Relaxed structures: P3121 Te(10-10) on P-3m1 SrMg2As2(10-11)

6 cells of Te(10-10) on 4 of SrMg2As2(10-11), with [1-210] along [2-1-1-3]; the film is strained by −3.4% and −4.9% in the plane and +6.7% along its normal. The learned potential PET-MAD placed the film on the substrate, for up to three pairs of terminations. DFT then relaxed up to 6 Å on each side of the interface, with the rest of the substrate held and the rest of the film rigid, and the same atoms of each slab alone.

The interface (As48Mg48Sr24Te108), relaxed in r2SCAN+rVV10:
228
Lattice="2.201 8.3142 0 -15.4069 8.3142 0 0 0 57.6" pbc="T T F"
Mg -6.604 4.292 6.925
Mg -2.203 4.292 6.925
Mg -13.208 12.606 6.925
Mg -8.806 12.606 6.925
As -8.805 5.594 7.337
As -4.403 5.594 7.337
As -0.001 5.594 7.337
As -11.006 13.909 7.337
Sr -11.007 7.932 7.604
Sr -6.605 7.932 7.604
Sr -2.203 7.932 7.604
Sr -13.208 16.247 7.604
As -2.203 1.861 7.837
As -13.208 10.175 7.837
As -8.806 10.175 7.837
As -4.404 10.175 7.837
Mg -4.403 3.101 8.675
Mg -0.001 3.102 8.675
Mg -11.006 11.416 8.675
Mg -6.604 11.416 8.675
Mg -8.805 6.01 9.983
Mg -4.402 6.01 9.983
Mg -0.001 6.01 9.983
Mg -11.006 14.324 9.983
As -11.007 7.33 10.73
As -6.605 7.331 10.73
As -2.203 7.331 10.73
As -13.208 15.645 10.73
Sr -2.203 1.328 11.004
Sr -13.208 9.642 11.004
Sr -8.806 9.642 11.004
Sr -4.404 9.642 11.004
As -4.403 3.625 11.273
As -0.001 3.625 11.273
As -11.006 11.939 11.273
As -6.604 11.939 11.273
Mg -6.603 4.927 11.994
Mg -2.201 4.927 11.994
Mg -13.206 13.241 11.994
Mg -8.804 13.241 11.994
Mg -11.005 7.78 13.382
Mg -6.603 7.78 13.382
Mg -2.201 7.78 13.382
Mg -13.206 16.094 13.382
As -13.206 9.079 14.142
As -8.804 9.079 14.142
As -4.402 9.079 14.142
As 0 9.079 14.142
Sr -4.402 3.07 14.382
Sr 0 3.07 14.382
Sr -11.005 11.384 14.382
Sr -6.603 11.384 14.382
As -6.603 5.376 14.622
As -2.201 5.376 14.622
As -13.206 13.69 14.622
As -8.804 13.69 14.622
Mg -8.804 6.675 15.382
Mg -4.402 6.675 15.382
Mg 0 6.675 15.382
Mg -11.005 14.989 15.382
Mg -2.201 1.213 16.77
Mg -13.206 9.528 16.77
Mg -8.804 9.528 16.77
Mg -4.402 9.528 16.77
As -4.402 2.513 17.529
As 0 2.513 17.529
As -11.005 10.827 17.529
As -6.603 10.827 17.529
Sr -6.603 4.818 17.77
Sr -2.201 4.818 17.77
Sr -13.206 13.132 17.77
Sr -8.804 13.132 17.77
As -8.804 7.124 18.01
As -4.402 7.124 18.01
As 0 7.124 18.01
As -11.005 15.438 18.01
Mg 0 0.109 18.77
Mg -11.005 8.423 18.77
Mg -6.603 8.423 18.77
Mg -2.201 8.423 18.77
Mg -4.402 2.961 20.158
Mg 0 2.961 20.158
Mg -11.005 11.276 20.158
Mg -6.603 11.276 20.158
As -2.208 4.248 20.884
As -6.623 4.287 20.862
As -13.191 12.576 20.891
As -8.796 12.605 20.936
Sr -8.786 6.606 21.114
Sr -11.013 14.92 21.106
Sr -4.411 6.578 21.158
Sr -0.011 6.573 21.155
As 0.006 0.548 21.418
As -11.003 8.864 21.446
As -6.607 8.877 21.414
As -2.218 8.856 21.388
Mg -2.222 1.814 22.089
Mg -4.389 10.184 22.138
Mg -13.217 10.167 22.177
Mg -8.799 10.161 22.184
Mg -6.53 4.702 23.469
Mg -2.251 4.826 23.471
Mg -13.343 13.028 23.492
Mg -8.798 12.97 23.557
As -11.066 14.323 24.173
As -8.81 6.026 24.293
As -0.042 6.045 24.264
As -4.432 6.052 24.3
Sr -6.508 8.338 24.641
As -2.26 2.376 24.653
Sr -2.259 8.278 24.663
Sr 2.119 8.307 24.719
As -4.346 10.667 24.714
Sr -11.02 8.382 24.755
As -8.816 10.634 24.809
As -13.276 10.666 24.808
Mg -0.076 3.675 25.434
Mg -11.002 11.942 25.437
Mg -4.433 3.701 25.49
Mg -6.55 11.753 25.57
Te -7.87 6.014 26.808
Te -10.835 14.792 26.846
Te -0.134 9.258 27.137
Te -1.29 4.871 27.787
Te -6.618 9.923 27.855
Te -11.868 10.9 27.936
Te -2.996 7.791 28.276
Te -3.824 3.619 28.36
Te -9.334 7.876 28.455
Te -13.082 13.474 28.48
Te -8.051 12.304 29.008
Te -14.561 9.387 29.1
Te -5.064 6.063 29.314
Te -4.241 10.063 29.299
Te 0.797 7.862 29.669
Te -11.518 6.612 29.763
Te 0.057 3.722 30.014
Te -10.08 10.706 30.121
Te -12.566 9.011 31.836
Te -2.659 2.083 31.923
Te -1.592 6.205 31.927
Te -7.031 7.66 31.886
Te -5.929 11.84 31.878
Te -11.454 13.231 31.878
Te -4.097 4.334 32.972
Te -9.599 5.72 32.972
Te -2.996 8.491 32.972
Te -8.499 9.877 32.972
Te -14.001 11.262 32.972
Te -12.901 15.419 32.972
Te -0.887 1.65 34.038
Te 0.213 5.807 34.038
Te -5.289 7.193 34.038
Te -10.792 8.579 34.038
Te -4.189 11.35 34.038
Te -9.691 12.736 34.038
Te -2.164 4.179 36.018
Te -7.667 5.565 36.018
Te -1.064 8.336 36.018
Te -6.566 9.722 36.018
Te -12.069 11.108 36.018
Te -10.968 15.265 36.018
Te -3.547 6.412 37.097
Te -9.049 7.798 37.097
Te -14.552 9.184 37.097
Te -2.446 10.57 37.097
Te -7.949 11.955 37.097
Te -13.451 13.341 37.097
Te -0.337 3.729 38.163
Te -5.84 5.115 38.163
Te -11.342 6.5 38.163
Te 0.763 7.886 38.163
Te -4.739 9.272 38.163
Te -10.242 10.657 38.163
Te -2.715 2.101 40.143
Te -1.614 6.258 40.143
Te -7.117 7.644 40.143
Te -12.619 9.029 40.143
Te -6.016 11.801 40.143
Te -11.519 13.186 40.143
Te -4.097 4.334 41.222
Te -9.599 5.72 41.222
Te -2.996 8.491 41.222
Te -8.499 9.877 41.222
Te -14.001 11.262 41.222
Te -12.901 15.419 41.222
Te -0.887 1.65 42.288
Te 0.213 5.807 42.288
Te -5.289 7.193 42.288
Te -10.792 8.579 42.288
Te -4.189 11.35 42.288
Te -9.691 12.736 42.288
Te -2.164 4.179 44.268
Te -7.667 5.565 44.268
Te -1.064 8.336 44.268
Te -6.566 9.722 44.268
Te -12.069 11.108 44.268
Te -10.968 15.265 44.268
Te -3.547 6.412 45.348
Te -9.049 7.798 45.348
Te -14.552 9.184 45.348
Te -2.446 10.57 45.348
Te -7.949 11.955 45.348
Te -13.451 13.341 45.348
Te -0.389 3.822 46.428
Te -5.892 5.207 46.428
Te -11.394 6.593 46.428
Te 0.711 7.979 46.428
Te -4.791 9.364 46.428
Te -10.294 10.75 46.428
Te -3.001 2.396 48.542
Te -1.901 6.553 48.542
Te -7.403 7.938 48.542
Te -12.906 9.324 48.542
Te -6.303 12.095 48.542
Te -11.805 13.481 48.542
Te -4.387 4.67 49.684
Te -9.89 6.056 49.684
Te -3.287 8.827 49.684
Te -8.789 10.213 49.684
Te -14.292 11.598 49.684
Te -13.191 15.755 49.684
Te -1.224 2.034 50.681
Te -0.123 6.192 50.681
Te -5.626 7.577 50.681
Te -11.128 8.963 50.681
Te -4.525 11.734 50.681
Te -10.027 13.12 50.681

The strained slab of P3121 Te(10-10) alone (Te108), relaxed in r2SCAN+rVV10:
108
Lattice="2.201 8.3142 0 -15.4069 8.3142 0 0 0 38.4" pbc="T T F"
Te -1.905 4.13 7.721
Te -7.408 5.515 7.722
Te -0.805 8.287 7.721
Te -6.307 9.672 7.722
Te -11.81 11.058 7.722
Te -10.71 15.215 7.722
Te -3.346 6.342 8.749
Te -8.849 7.728 8.749
Te -14.352 9.114 8.748
Te -2.245 10.499 8.749
Te -7.749 11.885 8.749
Te -13.251 13.271 8.748
Te -0.156 3.7 9.828
Te -5.658 5.085 9.827
Te -11.161 6.471 9.827
Te 0.945 7.857 9.828
Te -4.557 9.242 9.827
Te -10.06 10.628 9.827
Te -2.741 2.162 11.95
Te -1.641 6.319 11.95
Te -7.143 7.705 11.949
Te -12.645 9.09 11.949
Te -6.042 11.862 11.949
Te -11.545 13.248 11.949
Te -4.193 4.395 13.021
Te -9.696 5.781 13.021
Te -3.093 8.552 13.021
Te -8.595 9.938 13.021
Te -14.098 11.323 13.021
Te -12.997 15.48 13.021
Te -0.984 1.711 14.087
Te 0.117 5.869 14.087
Te -5.386 7.254 14.087
Te -10.888 8.64 14.087
Te -4.285 11.411 14.087
Te -9.787 12.797 14.087
Te -2.261 4.24 16.067
Te -7.763 5.626 16.067
Te -1.16 8.398 16.067
Te -6.663 9.783 16.067
Te -12.165 11.169 16.067
Te -11.065 15.326 16.067
Te -3.643 6.473 17.146
Te -9.145 7.859 17.146
Te -14.648 9.245 17.146
Te -2.542 10.631 17.146
Te -8.045 12.016 17.146
Te -13.547 13.402 17.146
Te -0.433 3.79 18.212
Te -5.936 5.176 18.212
Te -11.438 6.561 18.212
Te 0.667 7.947 18.212
Te -4.835 9.333 18.212
Te -10.338 10.718 18.212
Te -2.811 2.162 20.192
Te -1.71 6.319 20.192
Te -7.213 7.705 20.192
Te -12.715 9.09 20.192
Te -6.112 11.862 20.192
Te -11.615 13.248 20.192
Te -4.193 4.395 21.271
Te -9.696 5.781 21.271
Te -3.093 8.552 21.271
Te -8.595 9.938 21.271
Te -14.098 11.323 21.271
Te -12.997 15.48 21.271
Te -0.984 1.711 22.338
Te 0.117 5.869 22.338
Te -5.386 7.254 22.338
Te -10.888 8.64 22.338
Te -4.285 11.411 22.338
Te -9.787 12.797 22.338
Te -2.261 4.24 24.317
Te -7.763 5.626 24.317
Te -1.16 8.398 24.317
Te -6.663 9.783 24.317
Te -12.165 11.169 24.317
Te -11.065 15.326 24.317
Te -3.643 6.473 25.397
Te -9.145 7.859 25.397
Te -14.648 9.245 25.397
Te -2.542 10.631 25.397
Te -8.045 12.016 25.397
Te -13.547 13.402 25.397
Te -0.486 3.883 26.477
Te -5.988 5.268 26.477
Te -11.491 6.654 26.477
Te 0.615 8.04 26.477
Te -4.888 9.425 26.477
Te -10.39 10.811 26.477
Te -3.097 2.457 28.591
Te -1.997 6.614 28.591
Te -7.499 7.999 28.591
Te -13.002 9.385 28.591
Te -6.399 12.157 28.591
Te -11.901 13.542 28.591
Te -4.484 4.731 29.733
Te -9.986 6.117 29.733
Te -3.383 8.888 29.733
Te -8.885 10.274 29.733
Te -14.388 11.659 29.733
Te -13.287 15.817 29.733
Te -1.32 2.095 30.73
Te -0.219 6.253 30.73
Te -5.722 7.638 30.73
Te -11.224 9.024 30.73
Te -4.621 11.795 30.73
Te -10.124 13.181 30.73
